Relaxed surfaces of TaTi15N16S8 (P3m1)

Miller indices refer to the conventional cell with roughly a = 6.8 Å, c = 12.1 Å. A slab's termination, or an adsorbate's site, needn't be the most stable one. Unless it was free, the lattice is the bulk crystal's, which may come from another functional.

A (0001) slab (16 N, 8 S, 1 Ta and 15 Ti atoms), relaxed in r2SCAN with the first 20 atoms held:
40
Lattice="6.7988 0 0 -3.3994 5.8879 0 0 0 27.025" pbc="T T F"
N 0 1.962 11.333
N 3.399 1.963 11.345
N -1.7 4.907 11.333
N 1.7 4.907 11.333
Ti 1.698 0.981 11.711
Ti 5.1 0.981 11.711
Ti 0 3.925 11.7
Ti 3.399 3.927 11.711
S 0 0 13.537
S -1.697 2.945 13.537
S 1.697 2.945 13.537
S 0 5.885 13.537
Ti 1.69 0.976 15.328
Ti 5.109 0.976 15.328
Ti 0 3.925 15.346
Ti 3.399 3.937 15.328
N 0 1.956 15.735
N 3.399 1.963 15.739
N -1.705 4.91 15.735
N 1.705 4.91 15.735
S 5.026 2.902 7.646
S 3.327 5.846 7.645
Ti -0.125 1.89 9.209
Ti -1.825 4.835 9.209
Ti 3.432 1.981 9.403
Ti 1.733 4.926 9.396
N 1.78 1.028 9.504
N 0.079 3.971 9.504
N 5.036 0.945 9.722
N 3.337 3.889 9.722
N 1.636 0.944 17.358
N -0.058 3.892 17.368
N 5.171 1.048 17.624
N 3.493 3.954 17.624
Ti 0.036 1.993 17.665
Ti -1.655 4.923 17.665
Ta 3.303 1.907 17.852
Ti 1.57 4.832 17.864
S 1.625 2.903 19.461
S -0.072 5.844 19.461

A (0001) slab (16 N, 8 S, 1 Ta and 15 Ti atoms), relaxed in r2SCAN with the first 16 atoms held:
40
Lattice="6.7988 0 0 -3.3994 5.8879 0 0 0 25.3855" pbc="T T F"
Ti 0 1.954 11.512
Ti 3.399 1.963 11.543
Ti -1.707 4.911 11.512
Ti 1.707 4.911 11.512
N 1.704 0.984 11.878
N 5.095 0.984 11.878
N 0 3.925 11.861
N 3.399 3.92 11.878
N 0 1.962 13.529
N 3.399 1.963 13.542
N -1.7 4.907 13.529
N 1.7 4.907 13.529
Ti 1.698 0.981 13.908
Ti 5.1 0.981 13.908
Ti 0 3.925 13.897
Ti 3.399 3.927 13.908
N 1.724 0.996 7.317
N 5.074 0.996 7.317
N 0 3.925 7.338
N 3.399 3.897 7.317
Ti 0 1.983 7.87
Ta 3.399 1.963 7.876
Ti -1.682 4.897 7.87
Ti 1.682 4.897 7.87
S 0 0 9.589
S -1.691 2.949 9.6
S 1.691 2.949 9.6
S 0 5.878 9.6
S 0 0 15.717
S -1.698 2.945 15.718
S 1.698 2.945 15.718
S 0 5.886 15.718
Ti 1.7 0.981 17.494
Ti 5.099 0.981 17.494
Ti 0 3.925 17.493
Ti 3.399 3.925 17.494
N 0 1.962 17.989
N 3.399 1.963 17.99
N -1.7 4.907 17.989
N 1.7 4.907 17.989
